Relaxed structures: Fm-3m Rb2PtCl6(110) on F-43m SiGe(110)

1 cell of Rb2PtCl6(110) on 3 of SiGe(110), with [1-10] along [1-1-2]; the film is strained by −2.6% and −2.6% in the plane and +2.4% along its normal. The learned potential PET-MAD placed the film on the substrate, for up to three pairs of terminations. DFT then relaxed up to 6 Å on each side of the interface, with the rest of the substrate held and the rest of the film rigid, and the same atoms of each slab alone.

The interface (36 Cl, 36 Ge, 6 H, 6 Pt, 12 Rb and 36 Si atoms), relaxed in r2SCAN+rVV10:
132
Lattice="3.9106 5.5305 0 -7.8213 5.5305 0 0 0 60.48" pbc="T T F"
H 0.014 0.519 7.309
H -1.949 3.64 7.279
H 1.962 3.64 7.279
H -3.897 6.05 7.309
H 0.014 6.05 7.309
H -1.949 9.171 7.279
Si 0.007 1.399 8.516
Ge -1.948 2.748 8.532
Si -3.903 6.929 8.516
Si 0.007 6.929 8.516
Ge -5.858 8.278 8.532
Ge -1.948 8.278 8.532
Si -5.86 4.153 10.451
Si -1.95 4.153 10.451
Si 1.961 4.153 10.451
Ge -7.814 5.533 10.452
Ge -3.903 5.533 10.452
Ge 0.007 5.533 10.452
Si 0.003 1.384 12.404
Ge -1.952 2.767 12.406
Si -3.908 6.914 12.404
Si 0.003 6.914 12.404
Ge -5.862 8.297 12.406
Ge -1.952 8.297 12.406
Ge 0 0 14.36
Si -5.866 4.148 14.36
Si -1.955 4.148 14.36
Si 1.955 4.148 14.36
Ge -3.911 5.53 14.36
Ge 0 5.531 14.36
Si 0 1.383 16.315
Ge -1.955 2.765 16.315
Ge 1.955 2.765 16.315
Si -3.911 6.913 16.315
Si 0 6.913 16.315
Ge -1.955 8.296 16.315
Ge 0 0 18.271
Si -5.866 4.148 18.271
Si -1.955 4.148 18.271
Si 1.955 4.148 18.271
Ge -3.911 5.53 18.271
Ge 0 5.531 18.271
Si 0 1.383 20.226
Ge -1.955 2.765 20.226
Ge 1.955 2.765 20.226
Si -3.911 6.913 20.226
Si 0 6.913 20.226
Ge -1.955 8.296 20.226
Ge 0 0 22.181
Si -5.866 4.148 22.181
Si -1.955 4.148 22.181
Si 1.955 4.148 22.181
Ge -3.911 5.53 22.181
Ge 0 5.531 22.181
Si 0 1.383 24.137
Ge -1.955 2.765 24.137
Ge 1.955 2.765 24.137
Si -3.911 6.913 24.137
Si 0 6.913 24.137
Ge -1.955 8.296 24.137
Si -1.933 4.173 26.027
Si -5.817 4.122 26.131
Si 2.004 4.107 26.141
Ge -7.771 5.501 26.081
Ge 0.042 5.506 26.075
Ge -3.885 5.551 26.118
Ge -1.907 2.731 27.889
Si 0.073 1.404 28.03
Si 0.06 6.927 28.002
Ge -5.732 8.279 28.148
Ge -1.932 8.261 28.123
Si -3.837 6.791 28.18
Ge 0.197 5.274 29.699
Ge -3.948 10.736 29.658
Si -1.911 4.135 29.766
Si -5.647 4.322 29.989
Si 2.045 3.859 30.384
Ge -3.711 5.702 30.368
Cl -1.413 2.686 31.231
Cl -0.605 6.106 31.773
Cl -1.975 9.007 32.066
Pt -0.111 7.91 33.081
Cl 1.646 6.739 33.977
Rb -3.901 7.019 33.968
Rb -0.339 3.925 34.289
Cl -3.663 4.029 34.608
Cl -1.331 6.54 35.727
Cl -6.972 6.552 35.693
Cl -5.147 9.307 35.789
Rb 1.607 6.538 37.382
Cl -4.155 6.563 37.36
Pt -6.071 7.872 37.41
Rb -2.041 9.206 37.416
Cl -0.181 3.662 37.475
Cl -6.994 6.53 39.063
Cl -5.121 9.196 39.061
Cl -3.161 3.66 39.288
Cl -1.129 6.527 39.291
Rb -0.178 3.701 40.959
Rb -4.117 6.49 40.957
Cl 1.708 6.51 40.956
Pt -0.191 7.86 40.956
Cl -2.092 9.206 40.957
Cl -3.166 3.666 42.621
Cl -1.128 6.53 42.624
Cl -5.116 9.191 42.849
Cl -6.995 6.527 42.851
Cl -0.137 3.676 44.517
Cl -4.158 6.51 44.517
Rb 1.749 6.49 44.517
Pt -6.057 7.86 44.516
Rb -2.134 9.232 44.519
Cl -6.994 6.53 46.184
Cl -5.121 9.196 46.182
Cl -3.161 3.66 46.409
Cl -1.129 6.527 46.411
Rb -0.164 3.695 48.066
Rb -4.13 6.497 48.066
Cl 1.713 6.517 48.066
Pt -0.189 7.86 48.077
Cl -2.093 9.202 48.068
Cl -3.164 3.66 49.755
Cl -1.127 6.533 49.757
Cl -6.991 6.535 49.946
Cl -5.117 9.183 49.946
Rb 1.846 6.423 51.52
Rb -2.225 9.303 51.533
Cl -0.145 3.682 51.638
Cl -4.146 6.513 51.644
Pt -6.056 7.862 51.64
Cl -7.008 6.522 53.281
Cl -5.116 9.207 53.282

The strained slab of Fm-3m Rb2PtCl6(110) alone (36 Cl, 6 Pt and 12 Rb atoms), relaxed in r2SCAN+rVV10:
54
Lattice="3.9106 5.5305 0 -7.8213 5.5305 0 0 0 34.56" pbc="T T F"
Cl -2.551 3.453 6.755
Cl -0.536 6.3 6.755
Cl 2.32 6.294 8.398
Pt 0.413 7.641 8.387
Cl -1.492 8.988 8.401
Rb 0.332 3.551 8.488
Rb -3.414 6.201 8.493
Cl -2.559 3.437 10.08
Cl -0.522 6.314 10.08
Cl -6.389 6.311 10.274
Cl -4.514 8.969 10.273
Cl 0.467 3.451 11.949
Rb 2.34 6.278 11.942
Pt -5.451 7.641 11.943
Rb -1.511 9.003 11.945
Cl -3.549 6.3 11.953
Cl -6.388 6.309 13.608
Cl -4.515 8.975 13.605
Cl -2.554 3.439 13.832
Cl -0.523 6.307 13.835
Rb 0.428 3.481 15.503
Rb -3.511 6.269 15.501
Cl 2.314 6.29 15.501
Pt 0.415 7.639 15.5
Cl -1.486 8.986 15.501
Cl -2.559 3.445 17.166
Cl -0.522 6.309 17.168
Cl -6.389 6.307 17.395
Cl -4.51 8.97 17.393
Cl 0.469 3.455 19.061
Cl -3.552 6.29 19.061
Rb 2.355 6.269 19.061
Pt -5.45 7.639 19.06
Rb -1.528 9.011 19.064
Cl -6.388 6.309 20.728
Cl -4.515 8.975 20.726
Cl -2.554 3.439 20.953
Cl -0.523 6.307 20.955
Rb 0.443 3.474 22.61
Rb -3.524 6.277 22.611
Cl 2.319 6.296 22.61
Pt 0.417 7.639 22.622
Cl -1.487 8.982 22.613
Cl -2.558 3.439 24.299
Cl -0.52 6.312 24.301
Cl -6.385 6.314 24.491
Cl -4.511 8.963 24.49
Rb 2.452 6.202 26.065
Rb -1.619 9.082 26.077
Cl 0.462 3.462 26.182
Cl -3.54 6.292 26.188
Pt -5.45 7.641 26.184
Cl -6.402 6.301 27.825
Cl -4.51 8.986 27.826
